Relaxed structures from a DFT study of the reaction Al-O + H2O → Al-OH + H-O of one molecule with one Al-O bond in amorphous HfAl2O5

They can include metastable forms, forms that only their symmetry keeps from distorting, and reference structures, such as a clean host or a free molecule. Many lattices were held, and may come from another functional. Learned potentials proposed many of the starting structures, and made any amorphous part.

A cell of the film with the gas or its products, at a minimum along the reaction's path (28 Al, 2 H, 14 Hf and 71 O atoms), relaxed in r2SCAN+rVV10:
115
Lattice="10.7023 0.4296 -0.0878 0.433 10.5513 0.0569 -0.091 0.0595 11.0292" pbc="T T T"
O 6.939 6.782 0.001
Al 9.252 4.784 0.179
O 4.773 10.376 0.165
O 2.17 4.604 0.371
O 0.189 0.963 0.45
Al 3.65 5.719 0.491
O 7.712 4.145 0.699
O 10.111 6.175 0.739
O 9.786 9.283 0.748
O 5.654 2.119 0.795
O 4.389 7.442 0.828
Al 4.111 1.139 1.278
Al 6.056 7.636 1.265
O 6.941 9.238 1.345
O 2.713 2.164 1.364
O 2.852 9.741 1.722
O 0.411 3.384 1.801
O 1.066 7.282 1.772
Al 10.439 2.219 1.881
Al 7.123 2.953 1.978
Al 8.58 9.023 2.001
Hf 0.882 9.294 2.104
O 3.816 5.041 2.204
O 8.762 2.215 2.272
O 8.608 7.354 2.503
Hf 2.259 3.724 2.635
Hf 10.538 6.53 2.818
O 4.26 0.578 2.92
O 6.062 6.869 2.858
O 6.739 4.439 3.014
O 0.379 0.639 3.162
O 9.434 10.006 3.194
O 6.697 1.709 3.343
Al 7.649 6.038 3.261
Al 5.07 4.885 3.395
H 6.597 9.482 3.352
Al 3.461 9.777 3.426
O 9.214 5.2 3.714
O 1.936 8.772 3.788
Al 8.393 1.354 3.862
O 1.438 5.277 3.869
Al 5.112 1.608 4.093
O 1.752 2.711 4.215
O 4.539 3.309 4.205
O 7.045 9.134 4.153
O 4.513 8.706 4.304
O 10.544 7.864 4.356
Al 1.233 1.14 4.625
Al 5.687 7.435 4.621
O 4.76 5.863 4.85
H 6.782 9.826 4.825
O 2.635 0.136 4.94
O 8.803 2.707 5.031
O 7.358 6.496 4.996
Al 9.565 9.314 4.981
O 8.669 0.392 5.346
Al 1.554 8.02 5.302
O 5.307 0.465 5.436
Hf 8.689 4.572 5.592
Al 1.4 4.937 5.591
Al 4.421 9.636 5.909
O 0.394 1.29 6.226
O 0.389 9.025 6.222
O 2.632 3.935 6.332
Hf 4.63 4.394 6.295
O 10.804 4.444 6.272
O 5.827 8.197 6.348
O 6.801 4.42 6.445
O 1.458 6.552 6.397
O 8.712 8.531 6.408
Al 9.097 1.588 6.649
Al 7.545 7.205 6.612
O 2.94 8.65 6.617
Al 1.511 2.681 6.978
Al 5.712 0.97 7.12
O 5.162 2.655 7.14
O 9.105 6.149 7.058
O 2.574 1.302 7.377
O 7.384 1.415 7.361
O 8.854 3.331 7.531
Hf 10.347 7.868 7.477
Hf 1.652 10.22 7.555
Al 6.994 3.153 7.717
O 4.102 5.672 7.705
O 5.01 10.191 7.671
O 10.041 0.672 8.192
Hf 2.794 7.009 8.223
O 6.855 7.073 8.229
Al 5.701 8.514 8.193
Hf 10.073 4.701 8.423
O 1.072 3.115 8.632
O 1.177 8.391 8.55
Al 3.575 0.997 8.824
O 0.545 5.95 8.87
O 4.22 8.148 9.078
O 5.367 1.296 9.232
O 6.474 3.711 9.297
O 9.472 8.218 9.375
O 2.704 10.42 9.39
O 6.884 9.132 9.486
Al 7.841 7.452 9.645
O 8.459 5.603 9.688
O 3.348 2.482 9.883
Al 5.04 3.034 10.176
Hf 10.224 10.764 10.217
O 10.169 3.816 10.275
Al 6.676 5.105 10.422
O 2.482 6.899 10.352
O 8.049 0.934 10.571
Hf 1.474 2.934 10.719
Hf 0.432 7.107 10.73
Hf 6.706 10.681 10.674
O 4.9 4.809 10.782
Hf 3.211 8.98 10.838
O 1.142 9.068 10.984

A cell of the film with the gas or its products, at a minimum along the reaction's path (28 Al, 2 H, 14 Hf and 71 O atoms), relaxed in r2SCAN+rVV10:
115
Lattice="10.7023 0.4296 -0.0878 0.433 10.5513 0.0569 -0.091 0.0595 11.0292" pbc="T T T"
O 6.917 6.822 0.021
O 4.724 10.414 0.127
Al 9.202 4.782 0.211
O 2.099 4.695 0.331
O 0.084 0.784 0.529
Al 3.621 5.755 0.491
O 7.632 4.192 0.686
O 5.632 2.145 0.772
O 4.363 7.463 0.847
O 9.738 9.113 0.792
O 10.01 6.17 0.864
Al 4.09 1.163 1.254
O 2.721 2.224 1.341
Al 6.028 7.685 1.286
O 6.889 9.282 1.292
O 2.826 9.746 1.706
O 0.453 3.328 1.753
O 1.083 7.278 1.8
Al 10.424 2.188 1.872
Al 7.095 2.943 1.932
Al 8.478 9.28 2.079
Hf 0.811 9.367 2.107
O 3.757 5.02 2.197
O 8.784 2.438 2.297
O 8.495 7.449 2.604
Hf 2.211 3.706 2.671
O 4.225 0.601 2.885
Hf 10.533 6.616 2.863
O 6.05 6.864 2.861
O 9.56 10.424 2.875
O 6.658 4.386 3.004
O 0.525 0.723 3.155
Al 7.56 5.916 3.241
O 6.722 1.68 3.274
Al 4.989 4.786 3.391
Al 3.462 9.779 3.4
H 8.125 7.876 3.468
O 9.174 5.24 3.691
Al 8.443 1.402 3.8
O 1.93 8.79 3.799
O 1.376 5.305 3.883
Al 5.149 1.554 4.05
O 7.777 9.154 4.063
O 4.515 3.241 4.207
O 4.613 8.743 4.248
O 1.732 2.79 4.315
O 10.404 8.024 4.299
H 7.045 9.691 4.433
Al 5.591 7.336 4.631
Al 1.288 1.17 4.656
O 4.683 5.801 4.82
O 2.683 0.15 4.933
O 8.79 2.739 5.029
O 7.323 6.494 4.978
Al 9.368 9.308 5.12
O 8.734 0.444 5.299
Al 1.521 8.098 5.333
O 5.359 0.433 5.391
Hf 8.691 4.586 5.598
Al 1.386 4.942 5.607
Al 4.459 9.656 5.869
O 0.393 1.299 6.242
Hf 4.612 4.378 6.32
O 10.785 4.458 6.289
O 5.814 8.14 6.32
O 0.325 9.016 6.283
O 2.616 3.97 6.393
O 6.793 4.443 6.448
O 1.401 6.579 6.37
Al 9.104 1.607 6.636
Al 7.502 7.173 6.639
O 8.646 8.546 6.586
O 2.931 8.67 6.588
Al 1.49 2.697 7.003
Al 5.725 0.955 7.068
O 5.171 2.639 7.109
O 9.079 6.15 7.062
O 7.39 1.413 7.348
O 2.561 1.321 7.387
O 8.838 3.338 7.534
Hf 10.341 7.871 7.534
Hf 1.624 10.235 7.588
O 5.024 10.185 7.633
Al 6.981 3.152 7.708
O 4.115 5.704 7.69
O 10.019 0.666 8.225
Hf 2.802 7.042 8.226
Al 5.692 8.517 8.179
O 6.821 7.057 8.268
Hf 10.034 4.708 8.45
O 1.195 8.396 8.551
O 1.035 3.133 8.652
Al 3.556 1.02 8.835
O 0.495 5.952 8.913
O 4.213 8.172 9.074
O 5.342 1.329 9.211
O 6.448 3.752 9.275
O 9.475 8.27 9.423
O 6.885 9.158 9.445
O 2.684 10.435 9.395
O 8.461 5.643 9.716
Al 7.825 7.5 9.67
O 3.326 2.523 9.872
Al 5.021 3.065 10.163
Hf 10.136 10.629 10.223
O 10.128 3.809 10.311
O 2.472 6.931 10.345
Al 6.633 5.16 10.398
O 8.015 0.881 10.666
Hf 1.464 3.004 10.728
Hf 6.652 10.686 10.65
O 4.863 4.844 10.768
Hf 0.407 7.063 10.817
Hf 3.161 8.993 10.853
O 1.092 9.025 10.985

A cell of the film after the reaction (28 Al, 2 H, 14 Hf and 71 O atoms), relaxed in r2SCAN+rVV10:
115
Lattice="10.7023 0.4296 -0.0878 0.433 10.5513 0.0569 -0.091 0.0595 11.0292" pbc="T T T"
O 6.931 6.824 0.006
Al 9.191 4.724 0.168
O 2.004 4.862 0.182
O 4.71 10.426 0.156
Al 3.618 5.781 0.487
O 10.71 1.055 0.559
O 7.633 4.172 0.693
O 5.647 2.146 0.794
O 10.014 6.101 0.829
O 4.355 7.482 0.854
O 9.618 9.197 0.907
Al 4.11 1.185 1.261
O 2.797 2.314 1.31
Al 6.019 7.679 1.282
O 6.85 9.276 1.324
H 8.783 6.99 1.402
O 2.771 9.728 1.71
O 0.581 3.277 1.836
O 1.062 7.225 1.774
Al 10.448 2.174 1.9
Al 7.106 2.943 1.964
Hf 0.747 9.316 2.109
O 3.687 5.064 2.181
O 8.785 2.357 2.317
O 8.486 7.292 2.306
Al 8.373 9.173 2.269
O 6.017 6.802 2.844
O 4.152 0.618 2.896
Hf 2.352 3.581 2.879
Hf 10.616 6.521 2.897
O 6.678 4.398 3.026
O 9.524 10.246 3.14
O 0.474 0.676 3.202
O 6.701 1.688 3.307
Al 5.01 4.928 3.315
Al 7.596 5.955 3.267
Al 3.424 9.746 3.396
O 9.191 5.208 3.691
O 1.916 8.697 3.779
Al 8.418 1.38 3.863
O 1.451 5.22 3.928
Al 5.097 1.598 4.018
O 4.392 3.284 3.998
O 7.589 8.991 4.025
O 10.287 7.898 4.239
O 4.612 8.753 4.244
H 7.023 9.734 4.313
O 1.737 2.691 4.506
Al 5.687 7.41 4.612
Al 1.21 1.077 4.72
O 4.728 5.845 4.825
O 7.355 6.476 4.984
Al 9.333 9.294 4.976
O 3.045 10.614 5.005
O 8.807 2.713 5.052
O 8.602 0.401 5.373
O 5.285 0.51 5.379
Al 1.679 8.154 5.396
Hf 8.702 4.575 5.599
Al 1.413 4.981 5.668
Al 4.479 9.678 5.866
O 0.375 9.025 6.212
O 0.33 1.261 6.299
Hf 4.649 4.47 6.348
O 5.867 8.188 6.312
O 0.111 4.026 6.381
O 2.66 4.03 6.439
O 1.448 6.617 6.363
O 6.812 4.448 6.456
O 8.707 8.54 6.534
Al 7.553 7.193 6.619
O 3.013 8.664 6.62
Al 9.067 1.562 6.678
Al 5.704 1.002 7.046
Al 1.511 2.704 6.952
O 5.16 2.685 7.1
O 9.112 6.14 7.051
O 2.556 1.312 7.363
O 7.358 1.43 7.389
O 8.841 3.326 7.544
Hf 10.375 7.878 7.493
O 5.054 10.215 7.628
Hf 1.576 10.257 7.638
Al 6.982 3.167 7.724
O 4.217 5.748 7.74
Hf 2.9 7.113 8.212
O 6.871 7.089 8.246
Al 5.759 8.567 8.17
O 9.982 0.595 8.27
Hf 10.059 4.679 8.436
O 1.232 8.381 8.515
O 1.048 3.112 8.633
Al 3.547 1.049 8.827
O 0.517 5.924 8.863
O 4.287 8.234 9.084
O 5.323 1.341 9.246
O 6.436 3.767 9.283
O 2.677 10.465 9.417
O 9.53 8.237 9.454
O 6.951 9.174 9.455
O 8.463 5.607 9.701
Al 7.862 7.496 9.655
O 3.328 2.57 9.848
Al 5.03 3.057 10.176
O 10.165 3.757 10.332
O 2.557 6.983 10.287
Hf 10.046 10.535 10.285
Al 6.627 5.158 10.411
O 7.977 0.944 10.626
Hf 1.514 3.098 10.738
Hf 6.652 10.682 10.678
O 4.863 4.845 10.802
Hf 0.53 6.926 10.77
Hf 3.142 9.026 10.869
O 1.046 8.937 10.978

A cell of the film after the gas was taken out (28 Al, 14 Hf and 70 O atoms), relaxed in r2SCAN+rVV10:
112
Lattice="10.7023 0.4296 -0.0878 0.433 10.5513 0.0569 -0.091 0.0595 11.0292" pbc="T T T"
O 6.959 6.752 0.021
O 4.7 10.463 0.067
O 0.243 0.933 0.32
O 1.975 4.618 0.291
Al 9.434 4.555 0.362
Al 3.668 5.667 0.469
O 7.796 4.064 0.743
O 5.654 2.109 0.777
O 10.058 6.132 0.783
O 4.399 7.411 0.812
Al 4.059 1.215 1.239
O 9.838 9.547 1.21
O 2.623 2.22 1.303
Al 6.068 7.635 1.268
O 6.871 9.26 1.279
O 10.801 3.688 1.579
O 1.226 7.006 1.726
O 2.917 9.662 1.735
Al 10.344 1.964 1.822
Al 7.096 2.941 2.014
O 3.677 4.974 2.175
Hf 1.037 8.984 2.227
Al 8.41 9.14 2.172
O 8.676 2.013 2.3
O 8.429 7.391 2.436
Hf 1.981 3.788 2.489
Hf 10.375 6.663 2.763
O 4.147 0.705 2.906
O 6.635 4.496 2.946
O 5.95 6.896 2.878
O 0.3 0.375 3.137
Al 7.536 6.064 3.238
O 6.562 1.861 3.385
Al 4.951 4.895 3.372
Al 3.589 9.769 3.427
O 8.408 10.022 3.649
O 9.138 5.307 3.703
O 1.193 5.242 3.835
O 10.5 8.421 3.757
O 2.31 8.451 3.781
Al 8.166 1.311 3.962
O 1.646 2.6 3.973
Al 5.014 1.667 4.119
O 4.521 3.378 4.305
O 4.831 8.902 4.299
Al 1.152 1.069 4.566
Al 5.62 7.392 4.665
O 4.641 5.907 4.833
O 8.605 2.789 4.984
O 7.308 6.605 4.971
Al 9.566 9.45 4.971
O 2.963 10.588 4.993
O 9.043 0.553 5.377
Al 1.895 8.114 5.408
O 5.197 0.636 5.522
Hf 8.683 4.598 5.568
Al 1.351 4.955 5.554
Al 4.608 9.694 5.943
O 0.519 8.968 6.145
O 0.481 1.372 6.241
O 2.604 3.919 6.213
O 10.752 4.493 6.23
Hf 4.637 4.38 6.256
O 1.465 6.59 6.296
O 8.811 8.573 6.348
O 5.889 8.218 6.377
O 6.804 4.519 6.464
Al 7.589 7.276 6.6
Al 9.15 1.645 6.749
O 3.124 8.646 6.651
Al 1.612 2.659 6.974
O 9.135 6.231 7.052
Al 5.707 1.045 7.195
O 5.2 2.745 7.219
O 7.404 1.454 7.326
O 2.67 1.283 7.431
O 8.867 3.359 7.514
Hf 10.422 7.913 7.484
Hf 1.7 10.256 7.544
Al 7.008 3.215 7.709
O 4.1 5.637 7.685
O 5.093 10.184 7.737
O 10.097 0.641 8.209
Hf 2.895 7.029 8.215
O 6.972 7.13 8.245
Al 5.794 8.533 8.25
Hf 10.065 4.739 8.391
O 1.275 8.402 8.503
O 1.112 3.153 8.569
O 0.612 5.947 8.787
Al 3.617 0.919 8.939
O 4.293 8.155 9.107
O 5.42 1.324 9.221
O 6.553 3.718 9.328
O 2.648 10.403 9.416
O 9.597 8.25 9.52
O 6.955 9.137 9.539
O 8.549 5.597 9.733
Al 7.931 7.423 9.71
O 3.372 2.472 9.89
Al 5.082 3.038 10.148
O 10.163 3.75 10.152
Hf 10.279 10.582 10.25
O 2.598 6.805 10.285
O 8.118 0.82 10.525
Al 6.799 5.07 10.485
Hf 1.424 2.819 10.61
Hf 0.59 6.818 10.736
Hf 6.734 10.698 10.706
O 4.948 4.774 10.817
Hf 3.226 8.945 10.855
O 1.13 8.841 11.05

A cell of the film after the reaction (28 Al, 2 H, 14 Hf and 71 O atoms), relaxed in r2SCAN+rVV10:
115
Lattice="10.7325 -0.2375 -0.228 -0.2311 10.6139 0.0199 -0.227 0.023 10.953" pbc="T T T"
O 9.456 0.132 0.033
Hf 3.768 6.518 0.044
Al 9.178 7.33 0.237
Hf 8.84 2.145 0.371
O 4.406 4.697 0.394
O 7.53 6.324 0.415
O 5.684 9.591 0.378
Al 5.492 3.355 0.495
Al 6.434 7.907 0.605
Hf 0.423 5.271 0.738
O 1.943 6.491 0.724
O -0.172 8.776 0.727
Al 4.77 0.133 1.067
O 0.283 2.52 1.097
O 7.196 3.531 1.095
O 2.871 9.994 1.197
O 4.863 1.913 1.303
O 7.992 8.348 1.45
O 9.691 6.026 1.543
O 5.069 7.183 1.514
Al 8.101 5.051 1.754
Hf 9.467 9.826 1.796
O 8.583 1.079 2.126
O 0.783 0.191 2.362
Al 1.105 1.905 2.52
O 1.179 4.529 2.535
O 9.037 3.779 2.77
O 7.092 6.002 2.857
O 4.905 0.111 2.957
O 2.73 1.616 3.147
Hf 2.369 10.103 3.148
Al 4.557 2.033 3.185
Al 8.045 2.34 3.224
Al 5.337 6.596 3.232
O 4.235 3.892 3.325
Al 2.73 4.84 3.435
Al 7.85 7.584 3.398
O 3.446 6.447 3.532
O 9.105 8.878 3.58
O 6.367 2.516 3.695
O 6.177 8.197 3.726
O 1.279 8.561 3.695
Al -0.057 4.123 3.832
O 0.137 2.362 3.895
Al 5.201 9.548 4.196
O 3.576 9.015 4.514
Al 2.518 7.53 4.702
O 8.487 1.511 4.752
Al 5.423 3.939 4.77
O 1.835 4.115 4.832
O 5.577 5.748 4.848
O 8.72 6.76 4.779
Al 10.186 1.106 4.909
O 0.992 6.536 4.87
O 4.554 2.075 5.112
Hf -0.273 8.27 5.148
O 0.215 10.518 5.138
O 10.025 4.27 5.197
O 5.918 10.233 5.674
Hf 6.696 1.643 5.85
O 7.009 3.769 5.813
Hf 8.472 5.246 6.079
Al 0.725 5.353 6.132
Hf 2.785 2.909 6.157
O 4.296 4.19 6.297
O 3.245 6.896 6.315
Al 4.824 6.123 6.413
O 1.389 8.676 6.495
O 9.551 8.882 6.607
O -0.097 1.779 6.79
O 10.406 6.26 6.83
O 6.029 7.498 6.963
O 2.455 1.161 7.055
Al 5.724 9.205 7.105
Hf 0.574 10.442 7.197
O 1.519 4.304 7.272
O 8.095 1.148 7.387
O 5.599 2.052 7.517
Al 9.448 2.256 7.626
O 9.102 3.947 7.717
O 8.129 6.311 7.848
O 4.187 9.071 7.889
O 5.293 5.385 7.981
Hf 2.55 7.936 8.036
Al 4.939 3.655 8.059
Hf 9.758 7.672 8.241
O 3.268 3.035 8.479
Al 6.452 6.587 8.533
O 2.011 10.01 8.639
O 6.29 10.066 8.594
Al 2.956 1.091 8.826
Al 2.221 4.477 8.846
O 10.27 9.827 8.768
O 2.906 6.065 9.033
Al 5.921 1.349 9.104
Al 8.818 4.899 9.171
O 0.872 7.907 9.243
Hf 8.33 10.437 9.178
O 9.87 1.807 9.267
O 7.084 4.986 9.493
H 6.522 4.154 9.635
O 8.275 8.37 9.609
Al 4.763 9.295 9.632
O 4.438 0.542 9.71
O 5.536 3.087 9.706
O 5.586 7.543 9.836
O 9.758 6.228 9.918
O 7.353 1.356 10.051
O 1.144 4.062 10.147
O 1.775 1.156 10.197
O 3.168 8.482 10.164
Al 0.605 2.399 10.393
Hf 1.257 9.506 10.518
H 7.057 5.714 10.617
O 9.232 3.972 10.658
